Relaxed structures from a DFT study of Mg on Sn's site in free-standing monolayer 1T-SnSe2

They can include metastable forms and reference structures, such as a clean host or a free molecule. Learned potentials proposed many of the starting structures, and made any amorphous part.

A slab (MgSe72Sn35, charge +2), relaxed in r2SCAN+rVV10:
108
Lattice="22.8928 0 0 -11.4464 19.8258 0 0 0 19" pbc="T T F"
Se 9.533 1.109 7.73
Se 13.352 1.112 7.73
Se 7.617 4.401 7.745
Se 11.444 4.413 7.729
Se 5.725 7.72 7.749
Se 9.538 7.724 7.734
Se 13.35 7.738 7.741
Se 0.007 11.021 7.749
Se 9.449 14.211 7.704
Se -1.915 14.321 7.742
Se -3.806 17.626 7.738
Se 0.018 17.633 7.724
Se 7.519 17.585 7.661
Se 5.713 1.086 7.771
Se 17.195 1.063 7.813
Se -0.016 4.377 7.801
Se 3.796 4.387 7.789
Se 15.274 4.402 7.751
Se 19.104 4.363 7.825
Se -1.903 7.705 7.752
Se 1.902 7.707 7.751
Se 17.166 7.722 7.751
Se -3.825 11.029 7.756
Se 3.828 11.033 7.784
Se 7.651 11.055 7.778
Se 11.437 11.108 7.811
Se 15.225 11.091 7.805
Se -5.771 14.329 7.832
Se 1.926 14.323 7.772
Se 3.849 17.63 7.755
Se 1.875 1.081 7.861
Se 5.721 14.321 7.883
Se -7.663 17.56 7.869
Se 20.977 0.992 7.968
Se 13.19 14.529 8.02
Se 9.615 16.561 8.005
Sn 7.627 0.025 9.326
Sn 11.431 0.022 9.305
Sn 15.227 0.039 9.324
Sn 9.53 3.311 9.314
Sn 13.344 3.32 9.316
Sn -3.8 6.609 9.344
Sn 0.002 6.593 9.349
Sn 3.801 6.59 9.335
Sn 7.617 6.586 9.32
Sn 11.443 6.599 9.309
Sn 15.266 6.612 9.324
Sn -5.695 9.897 9.342
Sn -1.901 9.898 9.324
Sn 1.89 9.886 9.336
Sn 9.529 9.869 9.331
Sn -3.785 13.208 9.35
Sn -0.013 13.208 9.327
Sn -1.887 16.531 9.308
Sn 1.871 16.527 9.33
Sn 3.775 0.04 9.358
Sn 1.886 3.28 9.408
Sn 5.706 3.299 9.351
Sn 17.164 3.351 9.378
Sn 5.687 9.868 9.354
Sn 13.375 9.883 9.355
Sn 7.539 13.125 9.449
Sn 3.755 13.187 9.402
Sn 5.603 16.519 9.418
Sn -5.624 16.551 9.373
Sn 19.062 0.161 9.522
Sn -1.859 3.304 9.459
Sn 11.495 13.136 9.541
Sn -7.547 13.177 9.479
Mg 0.026 0.287 9.621
Sn -9.23 16.47 9.721
Sn 9.556 16.584 10.708
Se 7.642 2.214 10.911
Se 11.448 2.212 10.891
Se 15.248 2.217 10.917
Se 1.929 5.541 10.932
Se 5.731 5.514 10.918
Se 9.543 5.525 10.894
Se 13.348 5.526 10.894
Se 17.149 5.546 10.932
Se -3.81 8.818 10.916
Se -0.006 8.814 10.916
Se 3.805 8.808 10.924
Se 7.627 8.815 10.909
Se 11.444 8.829 10.907
Se 15.271 8.816 10.917
Se -1.896 12.107 10.915
Se 1.874 12.098 10.94
Se -3.761 15.419 10.927
Se -0.004 15.421 10.905
Se -9.638 18.66 10.937
Se -5.729 18.732 10.924
Se -1.904 18.728 10.888
Se 1.907 18.728 10.892
Se 5.724 18.72 10.933
Se 3.83 2.194 10.977
Se -1.928 5.562 10.953
Se -5.661 12.072 10.975
Se 5.679 12.071 10.997
Se 9.51 12.104 10.972
Se 13.408 12.084 11.028
Se 3.76 15.422 10.978
Se 19.031 2.292 11.061
Se 0.016 2.392 11.114
Se -7.445 15.324 11.145
Se 7.433 15.311 11.165
Se 11.589 15.256 11.339
Se 9.505 18.984 11.288

A slab (MgSe72Sn35, charge +2), relaxed in r2SCAN+rVV10:
108
Lattice="22.8928 0 0 -11.4464 19.8258 0 0 0 19" pbc="T T F"
Se 5.873 1.181 7.512
Se 17.064 1.151 7.532
Se 11.429 10.825 7.474
Se 13.321 14.238 7.501
Se 9.585 1.103 7.635
Se 13.339 1.098 7.635
Se 20.958 1.121 7.616
Se 11.45 4.394 7.643
Se 15.254 4.42 7.641
Se 13.366 7.664 7.628
Se 15.263 10.984 7.618
Se -5.712 14.302 7.594
Se -7.684 17.649 7.586
Se -3.794 17.634 7.609
Se 7.643 17.597 7.611
Se 1.931 1.059 7.732
Se 0.017 4.382 7.713
Se 3.799 4.394 7.73
Se 7.64 4.418 7.67
Se 19.097 4.425 7.674
Se -1.891 7.707 7.705
Se 1.903 7.695 7.724
Se 5.715 7.692 7.715
Se 9.517 7.661 7.654
Se 17.177 7.708 7.677
Se -3.808 11.008 7.676
Se 0.008 11.008 7.705
Se 3.814 10.998 7.703
Se 7.628 10.994 7.664
Se -1.894 14.313 7.665
Se 1.921 14.309 7.687
Se 5.732 14.301 7.66
Se 9.589 14.38 7.705
Se 0.014 17.621 7.669
Se 3.82 17.619 7.654
Se 11.401 17.682 7.827
Sn 11.413 12.93 8.919
Sn 18.986 0.132 8.972
Sn 4.015 0.165 8.955
Sn 13.358 16.357 8.964
Sn -5.692 16.518 9.14
Sn 7.692 0.013 9.182
Sn 11.467 -0.001 9.24
Sn 15.248 0.017 9.187
Mg -0.068 0.138 9.164
Sn 9.555 3.302 9.232
Sn 13.359 3.299 9.224
Sn 17.164 3.351 9.206
Sn 11.451 6.577 9.225
Sn 15.271 6.6 9.243
Sn 9.501 9.832 9.212
Sn 13.375 9.844 9.17
Sn -5.7 9.894 9.245
Sn -7.587 13.177 9.157
Sn -3.794 13.207 9.233
Sn 7.607 13.176 9.24
Sn -1.889 16.511 9.231
Sn 5.714 16.507 9.214
Sn -1.891 3.274 9.272
Sn 1.872 3.258 9.331
Sn 5.743 3.354 9.253
Sn -3.801 6.602 9.268
Sn -0.001 6.587 9.304
Sn 3.797 6.591 9.308
Sn 7.624 6.59 9.279
Sn -1.896 9.9 9.282
Sn 1.902 9.896 9.298
Sn 5.7 9.886 9.28
Sn 0.009 13.206 9.273
Sn 3.812 13.199 9.27
Sn 1.914 16.51 9.254
Sn 9.45 16.586 9.268
Se 9.619 12.125 10.733
Se 13.272 12.23 10.675
Se -7.674 15.477 10.671
Se -5.826 18.736 10.682
Se 5.885 18.733 10.732
Se 3.852 2.111 10.802
Se 7.632 2.179 10.791
Se 11.455 2.197 10.814
Se 15.279 2.189 10.782
Se 19.022 2.167 10.756
Se 9.557 5.498 10.829
Se 13.356 5.502 10.812
Se 17.152 5.514 10.834
Se 11.462 8.829 10.769
Se 15.238 8.849 10.812
Se -5.756 12.14 10.8
Se -1.921 12.125 10.844
Se 5.739 12.103 10.846
Se -3.848 15.436 10.783
Se 0.002 15.425 10.836
Se 3.851 15.427 10.83
Se 7.66 15.362 10.813
Se -1.924 18.716 10.806
Se 1.956 18.723 10.817
Se -0.03 2.159 10.873
Se -1.925 5.488 10.856
Se 1.91 5.482 10.887
Se 5.737 5.492 10.879
Se -3.827 8.818 10.85
Se -0.004 8.805 10.877
Se 3.818 8.802 10.879
Se 7.645 8.812 10.851
Se 1.915 12.119 10.862
Se 11.645 16.05 11.133
Se 9.231 18.636 11.132
Se 11.571 18.405 11.526

A slab (MgSe72Sn35), relaxed in r2SCAN+rVV10:
108
Lattice="22.8928 0 0 -11.4464 19.8258 0 0 0 19" pbc="T T F"
Se 1.945 1.114 7.723
Se 20.943 1.11 7.735
Se 5.867 1.158 7.724
Se 17.024 1.157 7.736
Se -0.003 4.458 7.735
Se 3.829 4.429 7.819
Se 19.062 4.427 7.825
Se -1.911 7.75 7.838
Se 1.91 7.751 7.838
Se 9.563 1.089 7.898
Se 13.33 1.089 7.903
Se 7.649 4.419 7.863
Se 11.446 4.393 7.886
Se 15.243 4.417 7.867
Se 5.725 7.718 7.874
Se 9.536 7.688 7.879
Se 13.356 7.686 7.879
Se 17.166 7.715 7.874
Se -3.822 11.042 7.892
Se 3.822 11.044 7.896
Se 7.621 11.006 7.89
Se 11.445 10.959 7.857
Se 15.27 11.003 7.885
Se 0 11.052 7.889
Se -5.74 14.334 7.918
Se -1.914 14.338 7.921
Se 1.916 14.339 7.926
Se 5.74 14.337 7.928
Se 9.515 14.296 7.901
Se 13.375 14.294 7.897
Se 11.446 17.506 7.859
Se -7.741 17.606 7.937
Se -3.837 17.62 7.913
Se 0.001 17.626 7.94
Se 3.837 17.621 7.923
Se 7.739 17.609 7.949
Sn 3.924 0.143 9.102
Sn 18.964 0.142 9.119
Mg 0.001 0.068 9.202
Sn -1.859 3.28 9.329
Sn 1.857 3.281 9.321
Sn 7.639 0.002 9.45
Sn 5.714 3.34 9.401
Sn 17.177 3.341 9.41
Sn -3.8 6.617 9.419
Sn -0.001 6.606 9.385
Sn 3.798 6.617 9.418
Sn -1.907 9.923 9.45
Sn 11.447 13.123 9.422
Sn 11.445 0.001 9.505
Sn 15.25 0.003 9.46
Sn 9.537 3.303 9.461
Sn 13.353 3.303 9.465
Sn 7.619 6.603 9.458
Sn 11.445 6.594 9.463
Sn 15.273 6.603 9.46
Sn -5.722 9.915 9.459
Sn 1.906 9.923 9.451
Sn 5.721 9.915 9.464
Sn 9.523 9.878 9.454
Sn 13.368 9.877 9.451
Sn -3.828 13.229 9.49
Sn 0 13.228 9.493
Sn 3.828 13.23 9.497
Sn 7.656 13.208 9.489
Sn 15.237 13.206 9.481
Sn -5.774 16.528 9.495
Sn -1.923 16.522 9.505
Sn 1.921 16.522 9.511
Sn 5.773 16.529 9.508
Sn 9.676 16.474 9.522
Sn 13.22 16.472 9.518
Se 3.782 2.126 10.892
Se 19.109 2.13 10.903
Se 0.002 2.236 10.87
Se -1.911 5.495 10.946
Se 1.91 5.493 10.943
Se -5.865 18.796 10.946
Se 7.596 2.205 11.002
Se 15.293 2.207 11.01
Se 5.698 5.485 11.015
Se 9.53 5.494 11.037
Se 13.36 5.495 11.039
Se 17.193 5.488 11.02
Se -3.815 8.816 11.021
Se -0.001 8.8 11.003
Se 3.814 8.814 11.022
Se 7.617 8.78 11.04
Se 11.446 8.785 11.03
Se 15.275 8.782 11.039
Se 9.537 12.036 11.038
Se 13.358 12.036 11.035
Se 5.86 18.797 10.96
Se 11.444 2.209 11.058
Se -5.74 12.124 11.052
Se -1.914 12.12 11.053
Se 1.912 12.12 11.056
Se 5.74 12.124 11.059
Se 11.449 15.151 11.09
Se -7.689 15.448 11.064
Se -3.847 15.441 11.073
Se -0.003 15.429 11.079
Se 3.844 15.441 11.081
Se 7.693 15.451 11.073
Se -1.94 18.734 11.072
Se 1.934 18.734 11.078
Se -10.242 18.529 11.273
Se 10.261 18.529 11.277

A slab (MgSe72Sn35), relaxed in r2SCAN+rVV10:
108
Lattice="22.8928 0 0 -11.4464 19.8258 0 0 0 19" pbc="T T F"
Se 5.773 1.08 7.717
Se 1.786 1.167 7.67
Se 9.634 1.138 7.76
Se 20.817 1.181 7.77
Se 7.658 4.432 7.796
Se -0.04 4.466 7.781
Se 3.803 4.465 7.75
Se 1.897 7.766 7.83
Se 5.738 7.76 7.842
Se 13.363 1.094 7.905
Se 17.141 1.093 7.926
Se 11.469 4.421 7.859
Se 15.269 4.402 7.894
Se 19.06 4.436 7.884
Se -1.918 7.745 7.862
Se 9.55 7.733 7.876
Se 13.361 7.703 7.884
Se 17.173 7.706 7.886
Se -3.813 11.03 7.896
Se 11.448 11.031 7.915
Se 15.275 10.97 7.873
Se -0.005 11.058 7.894
Se 3.823 11.062 7.89
Se 7.651 11.063 7.916
Se -5.706 14.333 7.926
Se -1.922 14.349 7.942
Se 1.902 14.347 7.93
Se 5.74 14.35 7.936
Se 13.369 14.278 7.907
Se -7.579 17.561 7.881
Se -0.026 17.627 7.944
Se 3.818 17.629 7.94
Se 7.673 17.621 7.934
Se 9.579 14.372 7.988
Se -3.895 17.607 7.988
Se 11.603 17.646 8.073
Sn 3.674 0.149 9.032
Sn 7.765 0.102 9.223
Mg 22.682 0.154 9.255
Sn 1.846 3.321 9.312
Sn 5.701 3.372 9.299
Sn -1.886 3.267 9.411
Sn 9.552 3.343 9.394
Sn -0.003 6.617 9.406
Sn 3.805 6.64 9.375
Sn 7.627 6.644 9.417
Sn 1.913 9.934 9.447
Sn 15.264 13.12 9.447
Sn 11.481 0.008 9.473
Sn 15.287 0.011 9.51
Sn 19.135 0.022 9.481
Sn 13.375 3.309 9.464
Sn 17.195 3.3 9.479
Sn -3.8 6.593 9.46
Sn 11.448 6.613 9.453
Sn 15.274 6.597 9.47
Sn -1.9 9.912 9.46
Sn 5.73 9.949 9.458
Sn 9.543 9.934 9.482
Sn 13.345 9.886 9.466
Sn 17.188 9.876 9.465
Sn -3.817 13.199 9.502
Sn 0.007 13.23 9.501
Sn 3.834 13.245 9.498
Sn 11.455 13.226 9.532
Sn 7.655 13.263 9.524
Sn -9.473 16.423 9.5
Sn -1.915 16.519 9.544
Sn 1.928 16.532 9.516
Sn 5.769 16.552 9.517
Sn -5.781 16.45 9.586
Sn 9.611 16.616 9.579
Se 3.851 2.179 10.796
Se 0.07 2.208 10.922
Se 7.573 2.16 10.89
Se 1.942 5.508 10.935
Se 5.724 5.503 10.949
Se 11.405 2.215 11.009
Se -1.876 5.493 10.994
Se 9.506 5.489 11.003
Se 13.336 5.505 11.037
Se -3.797 8.794 11.04
Se 0.016 8.811 11.015
Se 3.825 8.813 11.002
Se 7.629 8.813 11.031
Se 11.434 8.784 11.047
Se 15.26 8.798 11.042
Se -2.026 18.788 11.019
Se 15.249 2.226 11.068
Se 19.093 2.234 11.053
Se 17.167 5.512 11.051
Se -5.715 12.061 11.051
Se -1.903 12.115 11.064
Se 1.917 12.122 11.057
Se 5.732 12.123 11.068
Se 9.554 12.115 11.095
Se 13.358 12.052 11.059
Se -7.649 15.211 11.086
Se -3.827 15.417 11.117
Se 0.001 15.438 11.097
Se 3.83 15.436 11.086
Se 7.658 15.435 11.105
Se 11.525 15.438 11.144
Se 1.88 18.742 11.085
Se 5.735 18.751 11.076
Se 9.57 18.795 11.062
Se -8.588 18.629 11.23
Se -6.202 18.501 11.33

A slab (MgSe72Sn35), relaxed in r2SCAN+rVV10:
108
Lattice="22.8928 0 0 -11.4464 19.8258 0 0 0 19" pbc="T T F"
Se 1.943 1.121 7.893
Se 5.727 1.098 7.928
Se 9.543 1.093 7.928
Se 13.357 1.091 7.935
Se 17.169 1.095 7.944
Se 20.939 1.121 7.903
Se -0.003 4.411 7.905
Se 3.814 4.408 7.925
Se 7.624 4.4 7.92
Se 11.448 4.395 7.915
Se 15.272 4.397 7.926
Se 19.079 4.405 7.933
Se -1.907 7.718 7.924
Se 1.907 7.72 7.924
Se 5.718 7.715 7.918
Se 9.532 7.714 7.908
Se 13.362 7.712 7.908
Se 17.176 7.711 7.918
Se -3.809 11.018 7.931
Se 0.001 11.023 7.944
Se 3.81 11.02 7.938
Se 7.624 11.022 7.92
Se 11.446 11.028 7.914
Se 15.268 11.018 7.913
Se -5.714 14.317 7.921
Se -1.9 14.318 7.946
Se 5.713 14.319 7.936
Se 9.534 14.325 7.933
Se 13.355 14.323 7.924
Se -7.626 17.619 7.903
Se -3.805 17.618 7.928
Se 0.003 17.617 7.948
Se 3.808 17.618 7.943
Se 7.622 17.62 7.922
Se 11.441 17.575 7.898
Se 1.903 14.318 7.952
Mg 0.002 0.003 9.49
Sn 3.747 0.002 9.492
Sn 7.616 0.001 9.505
Sn 11.446 0 9.517
Sn 15.277 -0.001 9.521
Sn 19.146 -0.001 9.517
Sn -1.873 3.244 9.502
Sn 1.875 3.244 9.49
Sn 5.705 3.293 9.511
Sn 9.533 3.301 9.497
Sn 13.361 3.3 9.501
Sn 17.19 3.292 9.523
Sn -3.808 6.595 9.501
Sn 0.001 6.584 9.483
Sn 3.809 6.595 9.498
Sn 7.625 6.605 9.49
Sn 11.447 6.609 9.473
Sn 15.269 6.605 9.492
Sn -5.723 9.913 9.497
Sn -1.908 9.905 9.509
Sn 1.908 9.905 9.514
Sn 5.723 9.913 9.503
Sn 9.538 9.921 9.488
Sn 13.355 9.921 9.485
Sn -7.638 13.231 9.494
Sn -3.823 13.221 9.509
Sn 0 13.217 9.537
Sn 3.822 13.221 9.521
Sn 7.638 13.232 9.507
Sn 11.446 13.242 9.511
Sn -5.744 16.535 9.484
Sn -1.915 16.526 9.52
Sn 1.914 16.525 9.529
Sn 5.742 16.533 9.505
Sn -9.573 16.583 9.499
Sn 9.571 16.584 9.512
Se 0.005 2.249 11.098
Se 3.82 2.207 11.088
Se 7.635 2.21 11.08
Se 11.445 2.212 11.08
Se 15.256 2.212 11.09
Se 19.076 2.21 11.102
Se -1.908 5.505 11.072
Se 1.911 5.502 11.068
Se 5.731 5.51 11.075
Se 9.544 5.513 11.064
Se 13.349 5.514 11.065
Se 17.163 5.513 11.08
Se -3.822 8.809 11.081
Se -0.001 8.797 11.083
Se 3.821 8.805 11.084
Se 7.638 8.809 11.068
Se 11.447 8.808 11.058
Se 15.257 8.811 11.065
Se -5.731 12.113 11.078
Se -1.918 12.11 11.094
Se 1.913 12.109 11.099
Se 5.731 12.11 11.089
Se 9.543 12.107 11.076
Se 13.354 12.108 11.07
Se -7.635 15.419 11.067
Se -3.831 15.425 11.084
Se -0.004 15.426 11.104
Se 3.826 15.423 11.098
Se 7.638 15.417 11.082
Se 11.45 15.414 11.093
Se -9.499 18.706 11.096
Se -5.728 18.728 11.07
Se -1.913 18.732 11.093
Se 1.907 18.732 11.101
Se 5.726 18.728 11.089
Se 9.511 18.707 11.107

A slab (MgSe72Sn35), relaxed in r2SCAN+rVV10:
108
Lattice="22.8928 0 0 -11.4464 19.8258 0 0 0 19" pbc="T T F"
Se 10.558 16.199 7.586
Se 9.744 14.018 7.771
Se 5.726 7.722 8.046
Se 7.676 11.043 8.009
Se 1.869 1.112 8.109
Se 5.697 1.076 8.094
Se 9.517 1.099 8.11
Se 13.328 1.115 8.15
Se -0.025 4.425 8.102
Se 3.793 4.408 8.089
Se 7.612 4.389 8.084
Se 11.438 4.4 8.126
Se -1.915 7.725 8.116
Se 1.894 7.73 8.073
Se 9.545 7.691 8.072
Se 13.376 7.685 8.143
Se 11.53 10.932 8.089
Se -3.814 11.018 8.142
Se -0.004 11.032 8.098
Se 3.82 11.04 8.057
Se -1.913 14.321 8.12
Se 1.896 14.347 8.09
Se 5.718 14.379 8.072
Se -7.708 17.546 8.15
Se -3.843 17.611 8.104
Se -0.035 17.638 8.111
Se 3.749 17.661 8.118
Se 17.109 1.148 8.172
Se 20.938 1.105 8.165
Se 15.247 4.412 8.165
Se 19.063 4.405 8.168
Se 17.167 7.701 8.156
Se 15.287 10.985 8.158
Se -5.709 14.302 8.171
Se 13.464 14.343 8.2
Se 7.499 17.724 8.183
Sn 3.714 0.008 9.645
Sn 3.802 6.61 9.639
Sn 7.613 6.595 9.639
Sn 1.908 9.913 9.65
Sn 5.716 9.91 9.61
Sn 9.554 9.886 9.62
Sn 3.799 13.234 9.636
Sn 7.574 13.199 9.607
Sn 7.586 0.009 9.675
Sn 11.412 0.016 9.703
Sn 15.232 0.034 9.745
Sn 19.054 0.105 9.736
Sn -1.888 3.288 9.726
Sn 1.865 3.285 9.681
Sn 5.678 3.291 9.661
Sn 9.507 3.304 9.683
Sn 13.332 3.311 9.733
Sn -3.805 6.601 9.719
Sn -0.001 6.601 9.678
Sn 11.438 6.595 9.696
Sn 15.261 6.593 9.743
Sn -5.697 9.884 9.73
Sn -1.896 9.905 9.695
Sn 13.378 9.862 9.729
Sn 11.514 13.143 9.656
Sn -3.792 13.21 9.725
Sn 0.001 13.222 9.679
Sn -5.699 16.526 9.712
Sn -1.919 16.531 9.688
Sn 1.872 16.547 9.686
Sn 5.641 16.594 9.689
Mg -0.021 0.297 9.829
Sn 17.154 3.329 9.756
Sn -7.579 13.151 9.758
Sn -9.357 16.404 9.942
Sn 9.418 16.764 9.883
Se 1.937 5.547 11.232
Se 5.715 5.52 11.222
Se 9.507 5.52 11.248
Se 3.839 8.839 11.208
Se 7.622 8.836 11.187
Se 1.927 12.124 11.232
Se 5.733 12.131 11.197
Se 9.517 12.12 11.154
Se 7.664 15.381 11.188
Se 11.388 15.389 11.185
Se -9.649 18.67 11.161
Se -5.773 18.729 11.239
Se 3.796 2.194 11.256
Se 7.595 2.212 11.25
Se 11.402 2.212 11.285
Se 15.222 2.224 11.329
Se 19.051 2.251 11.345
Se -1.914 5.542 11.278
Se 13.322 5.515 11.306
Se 17.158 5.529 11.325
Se -3.797 8.815 11.296
Se 0.023 8.823 11.251
Se 11.415 8.808 11.266
Se 15.267 8.806 11.318
Se -5.692 12.082 11.323
Se -1.882 12.113 11.279
Se 13.336 12.092 11.304
Se -3.795 15.424 11.29
Se 0 15.423 11.263
Se 3.813 15.414 11.25
Se -1.948 18.729 11.261
Se 1.866 18.728 11.286
Se 5.683 18.746 11.318
Se 9.56 18.842 11.302
Se 0.007 2.386 11.367
Se -7.517 15.341 11.414

A slab (MgSe72Sn35, charge +1, net moment 1 μB), relaxed in r2SCAN+rVV10:
108
Lattice="22.8928 0 0 -11.4464 19.8258 0 0 0 19" pbc="T T F"
Se 9.641 14.076 7.745
Se 7.36 17.819 7.677
Se 5.712 1.079 7.822
Se 9.516 1.105 7.794
Se 13.325 1.121 7.777
Se 17.126 1.137 7.788
Se -0.004 4.409 7.811
Se 3.802 4.395 7.826
Se 7.614 4.4 7.806
Se 11.433 4.417 7.797
Se 15.252 4.429 7.8
Se 19.09 4.403 7.829
Se -1.901 7.723 7.805
Se 1.91 7.721 7.798
Se 5.73 7.717 7.802
Se 9.543 7.718 7.816
Se 13.358 7.727 7.83
Se 17.165 7.73 7.825
Se -3.821 11.028 7.841
Se 0.006 11.023 7.806
Se 3.838 11.031 7.809
Se 7.67 11.027 7.825
Se -1.916 14.318 7.818
Se 1.916 14.323 7.791
Se 5.77 14.336 7.839
Se 9.849 16.405 7.844
Se -3.823 17.614 7.813
Se -0.026 17.631 7.778
Se 3.757 17.645 7.751
Se 1.887 1.085 7.856
Se 20.983 1.06 7.885
Se 11.48 11.032 7.892
Se 15.246 11.055 7.894
Se -5.744 14.316 7.913
Se -7.668 17.541 7.922
Se 13.301 14.447 8.072
Sn 5.638 16.588 9.327
Sn 3.754 0.026 9.385
Sn 7.614 0.016 9.39
Sn 11.425 0.018 9.36
Sn 15.227 0.04 9.354
Sn 19.051 0.097 9.382
Sn -1.875 3.288 9.423
Sn 1.877 3.279 9.414
Sn 5.697 3.293 9.397
Sn 9.523 3.305 9.376
Sn 13.342 3.316 9.369
Sn 17.162 3.337 9.387
Sn -3.798 6.604 9.389
Sn 0.004 6.595 9.387
Sn 3.803 6.596 9.381
Sn 7.616 6.586 9.384
Sn 11.444 6.592 9.392
Sn 15.269 6.599 9.398
Sn -5.689 9.891 9.431
Sn -1.891 9.9 9.393
Sn 1.904 9.901 9.38
Sn 5.703 9.885 9.391
Sn 9.538 9.867 9.419
Sn -3.777 13.206 9.437
Sn 0.005 13.215 9.379
Sn 3.789 13.218 9.384
Sn 7.569 13.157 9.444
Sn -1.893 16.532 9.381
Sn 1.876 16.541 9.353
Sn 13.384 9.862 9.455
Sn -7.554 13.17 9.538
Sn -5.642 16.542 9.45
Mg -0.006 0.284 9.564
Sn 11.511 13.11 9.586
Sn -9.259 16.442 9.769
Sn 9.601 16.59 10.441
Se 11.437 2.21 10.947
Se 3.819 15.438 10.936
Se -9.663 18.671 10.935
Se 1.894 18.736 10.931
Se 5.689 18.746 10.927
Se 3.808 2.189 11
Se 7.625 2.212 10.967
Se 15.241 2.218 10.95
Se 19.042 2.235 10.999
Se -1.923 5.535 10.968
Se 1.928 5.536 10.962
Se 5.72 5.508 10.967
Se 9.532 5.512 10.962
Se 13.346 5.509 10.967
Se 17.163 5.517 10.974
Se -3.794 8.804 10.985
Se 0.012 8.813 10.965
Se 3.817 8.82 10.963
Se 7.616 8.807 10.971
Se 11.443 8.802 11.002
Se 15.284 8.792 11.009
Se -1.873 12.107 10.984
Se 1.911 12.119 10.962
Se 5.697 12.106 10.993
Se 9.502 12.088 11.023
Se -3.757 15.421 11.006
Se 0.02 15.426 10.951
Se -5.747 18.736 10.98
Se -1.913 18.732 10.952
Se 0.004 2.376 11.088
Se -5.66 12.071 11.054
Se 13.409 12.065 11.109
Se 7.491 15.36 11.076
Se -7.449 15.331 11.208
Se 9.496 18.956 11.162
Se 11.574 15.268 11.323

A slab (MgSe72Sn35, charge +1, net moment 1 μB), relaxed in r2SCAN+rVV10:
108
Lattice="22.8928 0 0 -11.4464 19.8258 0 0 0 19" pbc="T T F"
Se 1.96 1.102 7.715
Se 20.927 1.106 7.715
Se 5.891 1.169 7.682
Se 17 1.167 7.689
Se -0.001 4.45 7.745
Se 3.826 4.429 7.813
Se 7.654 4.429 7.843
Se 15.237 4.427 7.844
Se 19.063 4.428 7.813
Se 11.445 10.951 7.843
Se 9.514 14.265 7.843
Se 13.376 14.259 7.829
Se 11.441 17.549 7.813
Se 9.574 1.092 7.871
Se 13.32 1.091 7.875
Se 11.446 4.402 7.865
Se -1.911 7.748 7.859
Se 1.911 7.749 7.861
Se 5.721 7.721 7.882
Se 9.536 7.694 7.872
Se 13.355 7.692 7.87
Se 17.17 7.719 7.877
Se -3.818 11.036 7.917
Se 0 11.047 7.924
Se 3.819 11.037 7.924
Se 7.616 10.997 7.891
Se 15.276 10.993 7.881
Se -5.73 14.32 7.908
Se -1.91 14.329 7.943
Se 1.911 14.33 7.947
Se 5.731 14.323 7.92
Se -7.705 17.614 7.861
Se -3.821 17.613 7.894
Se 0.001 17.618 7.939
Se 3.822 17.614 7.903
Se 7.711 17.613 7.879
Mg -0.004 0.092 9.142
Sn 3.97 0.147 9.061
Sn 18.923 0.149 9.067
Sn -1.864 3.282 9.326
Sn 1.862 3.282 9.328
Sn 7.657 0.007 9.417
Sn 15.234 0.006 9.427
Sn 5.728 3.345 9.379
Sn 9.542 3.306 9.44
Sn 13.349 3.306 9.441
Sn 17.163 3.346 9.382
Sn -3.801 6.614 9.43
Sn -0.001 6.606 9.402
Sn 3.799 6.614 9.434
Sn 13.366 9.873 9.448
Sn 11.448 13.115 9.39
Sn 9.642 16.451 9.393
Sn 13.254 16.451 9.368
Sn 11.445 0.002 9.491
Sn 7.625 6.605 9.454
Sn 11.446 6.595 9.455
Sn 15.267 6.605 9.452
Sn -5.718 9.911 9.48
Sn -1.905 9.92 9.484
Sn 1.903 9.92 9.487
Sn 5.716 9.912 9.488
Sn 9.527 9.874 9.453
Sn -3.82 13.225 9.511
Sn -0.001 13.224 9.529
Sn 3.819 13.226 9.519
Sn 7.643 13.2 9.472
Sn 15.249 13.197 9.457
Sn -5.756 16.525 9.459
Sn -1.917 16.521 9.514
Sn 1.915 16.521 9.518
Sn 5.754 16.527 9.473
Se 3.791 2.115 10.872
Se 19.103 2.118 10.875
Se -0.001 2.186 10.859
Se -5.872 18.796 10.911
Se 5.868 18.799 10.921
Se 7.596 2.202 10.979
Se 11.445 2.212 11.039
Se 15.295 2.204 10.983
Se -1.909 5.474 10.956
Se 1.907 5.473 10.958
Se 5.704 5.478 11.011
Se 9.531 5.492 11.028
Se 13.36 5.493 11.027
Se 17.187 5.48 11.011
Se -3.817 8.805 11.045
Se -0.002 8.787 11.035
Se 7.625 8.784 11.047
Se 11.447 8.791 11.029
Se 15.268 8.786 11.042
Se 9.543 12.063 11.022
Se 13.354 12.062 11.015
Se 11.453 15.206 11.006
Se -7.728 15.487 11.01
Se 7.721 15.485 11.026
Se 3.814 8.804 11.05
Se -5.753 12.138 11.064
Se -1.919 12.118 11.088
Se 1.915 12.118 11.091
Se 5.75 12.137 11.074
Se -0.003 15.436 11.101
Se -3.863 15.451 11.075
Se 3.857 15.451 11.083
Se -1.946 18.742 11.063
Se 1.939 18.743 11.067
Se -10.287 18.48 11.318
Se 10.29 18.503 11.317
